Relaxed structures from a DFT study of Cl at the Σ11 (113)[1-10] symmetric tilt grain boundary in fcc Ir

They can include metastable forms and reference structures, such as a clean host or a free molecule. Learned potentials proposed many of the starting structures, and made any amorphous part.

A slab (1 Cl and 154 Ir atoms), relaxed in r2SCAN with the first 21 atoms held:
155
Lattice="9.5158 -4.5086 0 0 9.0173 0 0 0 37.1" pbc="T T F"
Ir 2.036 0.199 17.839
Ir 4.755 0.199 17.839
Ir 7.474 0.199 17.839
Ir 0.677 4.708 17.839
Ir 3.396 4.707 17.839
Ir 6.114 4.707 17.839
Ir 8.833 4.707 17.839
Ir 7.474 -2.278 19.133
Ir 0.677 2.231 19.133
Ir 3.396 2.231 19.133
Ir 6.114 2.231 19.133
Ir 8.833 2.231 19.133
Ir 2.036 6.739 19.133
Ir 4.755 6.739 19.133
Ir 2.036 0.206 20.416
Ir 4.755 0.206 20.416
Ir 7.474 0.206 20.416
Ir 0.677 4.715 20.416
Ir 3.396 4.715 20.416
Ir 6.114 4.715 20.416
Ir 8.833 4.715 20.416
Cl 2.036 2.234 4.512
Ir 0.638 2.295 6.428
Ir 3.434 2.297 6.428
Ir 4.759 -2.211 6.485
Ir 7.457 -2.208 6.483
Ir 6.132 2.301 6.483
Ir 8.829 2.298 6.484
Ir 2.036 6.813 6.475
Ir 0.67 -0.201 7.434
Ir 3.398 -0.2 7.434
Ir 6.11 -0.188 7.396
Ir 8.826 -0.191 7.416
Ir 4.76 4.317 7.416
Ir 7.475 4.321 7.396
Ir 2.036 4.333 7.452
Ir 8.851 -2.69 8.636
Ir 2.036 1.823 8.643
Ir 4.737 1.818 8.636
Ir 6.12 -2.702 8.659
Ir 7.469 1.806 8.658
Ir 0.682 6.325 8.655
Ir 3.391 6.327 8.656
Ir 2.037 -0.615 9.796
Ir 4.765 -0.613 9.797
Ir 7.472 -0.623 9.798
Ir 0.673 3.89 9.793
Ir 3.401 3.89 9.793
Ir 6.118 3.885 9.798
Ir 8.825 3.896 9.797
Ir 0.675 1.434 10.935
Ir 3.395 1.434 10.934
Ir 8.834 1.433 10.942
Ir 2.035 5.94 10.945
Ir 4.752 5.941 10.942
Ir 7.462 -3.078 10.957
Ir 6.123 1.431 10.956
Ir 3.394 -1.026 12.097
Ir 6.111 -1.028 12.099
Ir 8.831 -1.029 12.098
Ir 2.035 3.482 12.095
Ir 4.756 3.48 12.097
Ir 7.475 3.48 12.099
Ir 0.676 7.991 12.097
Ir 8.837 -3.483 13.271
Ir 2.036 1.024 13.271
Ir 4.751 1.025 13.272
Ir 7.474 1.023 13.275
Ir 0.678 5.533 13.276
Ir 3.394 5.533 13.276
Ir 6.114 5.532 13.276
Ir 4.755 -1.438 14.428
Ir 7.473 -1.44 14.429
Ir 0.677 3.07 14.425
Ir 3.394 3.07 14.425
Ir 6.114 3.068 14.429
Ir 8.832 3.07 14.428
Ir 2.036 7.58 14.426
Ir 0.676 0.617 15.577
Ir 3.394 0.617 15.577
Ir 6.114 0.617 15.579
Ir 8.829 0.617 15.575
Ir 2.035 5.126 15.577
Ir 4.757 5.126 15.574
Ir 7.473 5.125 15.578
Ir 6.116 -1.842 16.79
Ir 8.836 -1.841 16.787
Ir 2.038 2.668 16.788
Ir 4.755 2.667 16.788
Ir 7.475 2.667 16.788
Ir 0.678 7.176 16.787
Ir 3.397 7.176 16.788
Ir 6.114 -1.836 21.468
Ir 8.833 -1.836 21.468
Ir 2.036 2.672 21.468
Ir 4.755 2.672 21.468
Ir 7.473 2.672 21.468
Ir 0.677 7.181 21.468
Ir 3.395 7.181 21.468
Ir 0.677 0.623 22.691
Ir 3.395 0.623 22.691
Ir 6.114 0.623 22.691
Ir 8.833 0.623 22.69
Ir 2.036 5.132 22.691
Ir 4.755 5.131 22.69
Ir 7.474 5.132 22.69
Ir 4.755 -1.432 23.815
Ir 7.474 -1.432 23.815
Ir 0.677 3.076 23.816
Ir 3.396 3.076 23.816
Ir 6.114 3.076 23.815
Ir 8.833 3.076 23.815
Ir 2.036 7.585 23.816
Ir 8.833 -3.48 25.005
Ir 2.036 1.029 25.004
Ir 4.755 1.028 25.005
Ir 7.474 1.029 25.004
Ir 0.677 5.537 25.004
Ir 3.396 5.537 25.004
Ir 6.114 5.537 25.004
Ir 3.394 -1.022 26.151
Ir 6.113 -1.022 26.151
Ir 8.832 -1.022 26.151
Ir 2.035 3.487 26.151
Ir 4.754 3.487 26.151
Ir 7.473 3.487 26.151
Ir 0.676 7.995 26.151
Ir 7.474 -3.069 27.312
Ir 0.677 1.44 27.312
Ir 3.396 1.44 27.312
Ir 6.115 1.439 27.312
Ir 8.833 1.439 27.312
Ir 2.037 5.948 27.312
Ir 4.755 5.948 27.312
Ir 2.036 -0.64 28.427
Ir 4.755 -0.64 28.427
Ir 7.474 -0.64 28.427
Ir 0.677 3.868 28.427
Ir 3.396 3.868 28.427
Ir 6.115 3.868 28.427
Ir 8.834 3.868 28.427
Ir 6.112 -2.631 29.716
Ir 8.831 -2.631 29.716
Ir 2.034 1.878 29.716
Ir 4.753 1.878 29.716
Ir 7.472 1.878 29.716
Ir 0.675 6.387 29.716
Ir 3.393 6.386 29.716
Ir 0.677 -0.146 30.603
Ir 3.396 -0.146 30.603
Ir 6.115 -0.146 30.603
Ir 8.833 -0.146 30.603
Ir 2.036 4.362 30.603
Ir 4.755 4.362 30.603
Ir 7.474 4.362 30.603

A slab (1 Cl and 153 Ir atoms), relaxed in r2SCAN with the first 21 atoms held:
154
Lattice="9.5158 -4.5086 0 0 9.0173 0 0 0 37.1" pbc="T T F"
Ir 2.036 0.199 17.839
Ir 4.755 0.199 17.839
Ir 7.474 0.199 17.839
Ir 0.677 4.708 17.839
Ir 3.396 4.707 17.839
Ir 6.114 4.707 17.839
Ir 8.833 4.707 17.839
Ir 7.474 -2.278 19.133
Ir 0.677 2.231 19.133
Ir 3.396 2.231 19.133
Ir 6.114 2.231 19.133
Ir 8.833 2.231 19.133
Ir 2.036 6.739 19.133
Ir 4.755 6.739 19.133
Ir 2.036 0.206 20.416
Ir 4.755 0.206 20.416
Ir 7.474 0.206 20.416
Ir 0.677 4.715 20.416
Ir 3.396 4.715 20.416
Ir 6.114 4.715 20.416
Ir 8.833 4.715 20.416
Ir 4.755 -2.202 6.493
Ir 7.474 -2.202 6.493
Ir 0.677 2.307 6.492
Ir 3.396 2.307 6.493
Ir 6.114 2.307 6.493
Ir 8.833 2.307 6.492
Ir 2.036 6.815 6.492
Ir 0.674 -0.18 7.389
Ir 3.393 -0.18 7.388
Ir 6.112 -0.18 7.389
Ir 8.83 -0.18 7.389
Ir 2.033 4.329 7.389
Ir 4.752 4.329 7.388
Ir 7.471 4.329 7.389
Ir 6.114 -2.696 8.665
Ir 8.833 -2.696 8.665
Ir 2.036 1.812 8.665
Ir 4.755 1.812 8.665
Ir 7.473 1.812 8.665
Ir 0.676 6.321 8.665
Ir 3.395 6.321 8.665
Ir 2.037 -0.616 9.792
Ir 4.756 -0.616 9.792
Ir 7.475 -0.616 9.792
Ir 0.678 3.892 9.792
Ir 3.397 3.892 9.792
Ir 6.116 3.892 9.792
Ir 8.834 3.892 9.792
Ir 7.473 -3.076 10.942
Ir 0.676 1.432 10.943
Ir 3.394 1.432 10.943
Ir 6.113 1.433 10.942
Ir 8.832 1.432 10.943
Ir 2.035 5.941 10.943
Ir 4.754 5.941 10.942
Ir 3.395 -1.027 12.098
Ir 6.113 -1.027 12.098
Ir 8.833 -1.027 12.098
Ir 2.035 3.482 12.097
Ir 4.754 3.482 12.097
Ir 7.473 3.482 12.098
Ir 0.676 7.99 12.098
Ir 8.833 -3.484 13.275
Ir 2.036 1.024 13.275
Ir 4.755 1.024 13.275
Ir 7.474 1.024 13.275
Ir 0.677 5.533 13.275
Ir 3.395 5.533 13.275
Ir 6.114 5.533 13.275
Ir 4.755 -1.438 14.425
Ir 7.473 -1.438 14.424
Ir 0.676 3.07 14.425
Ir 3.395 3.07 14.425
Ir 6.114 3.071 14.424
Ir 8.832 3.07 14.425
Ir 2.036 7.579 14.426
Ir 0.675 0.617 15.578
Ir 3.395 0.617 15.578
Ir 6.114 0.617 15.578
Ir 8.832 0.617 15.578
Ir 2.035 5.126 15.578
Ir 4.754 5.126 15.578
Ir 7.473 5.127 15.578
Ir 6.115 -1.841 16.788
Ir 8.834 -1.842 16.788
Ir 2.037 2.668 16.786
Ir 4.756 2.667 16.788
Ir 7.475 2.667 16.787
Ir 0.678 7.176 16.787
Ir 3.397 7.176 16.788
Ir 6.118 -1.835 21.474
Ir 8.834 -1.836 21.478
Ir 2.036 2.672 21.469
Ir 4.756 2.674 21.477
Ir 7.472 2.673 21.475
Ir 0.677 7.179 21.467
Ir 3.396 7.18 21.467
Ir 0.678 0.622 22.688
Ir 3.396 0.622 22.688
Ir 6.116 0.621 22.683
Ir 8.831 0.624 22.685
Ir 2.037 5.131 22.691
Ir 4.758 5.134 22.686
Ir 7.472 5.13 22.683
Ir 4.749 -1.432 23.816
Ir 7.483 -1.433 23.828
Ir 0.682 3.078 23.82
Ir 3.39 3.078 23.819
Ir 6.106 3.076 23.828
Ir 8.84 3.077 23.816
Ir 2.036 7.585 23.818
Ir 8.838 -3.482 25
Ir 2.036 1.029 25.008
Ir 4.748 1.026 25
Ir 7.475 1.03 25.001
Ir 0.677 5.538 25.006
Ir 3.394 5.537 25.006
Ir 6.113 5.538 25.002
Ir 6.122 -1.021 26.14
Ir 8.834 -1.019 26.147
Ir 4.752 3.49 26.148
Ir 7.464 3.488 26.14
Ir 0.678 7.992 26.15
Ir 3.393 -1.025 26.15
Ir 2.034 3.487 26.156
Ir 7.476 -3.085 27.296
Ir 6.113 1.422 27.296
Ir 8.819 1.437 27.3
Ir 0.67 1.454 27.305
Ir 3.402 1.454 27.303
Ir 2.036 5.946 27.34
Ir 4.77 5.946 27.301
Ir 4.719 -0.631 28.445
Ir 7.481 -0.643 28.423
Ir 6.11 3.867 28.423
Ir 8.87 3.875 28.446
Ir 2.036 -0.645 28.469
Ir 0.724 3.897 28.5
Ir 3.351 3.898 28.498
Ir 2.039 1.833 29.581
Ir 0.654 6.344 29.601
Ir 3.419 6.346 29.601
Ir 6.133 -2.62 29.695
Ir 8.852 -2.617 29.676
Ir 4.736 1.892 29.675
Ir 7.455 1.891 29.695
Ir 6.114 -0.139 30.595
Ir 8.754 -0.141 30.592
Ir 4.833 4.368 30.591
Ir 7.476 4.37 30.596
Ir 0.614 -0.16 30.68
Ir 3.46 -0.159 30.68
Cl 2.037 -0.301 32.567
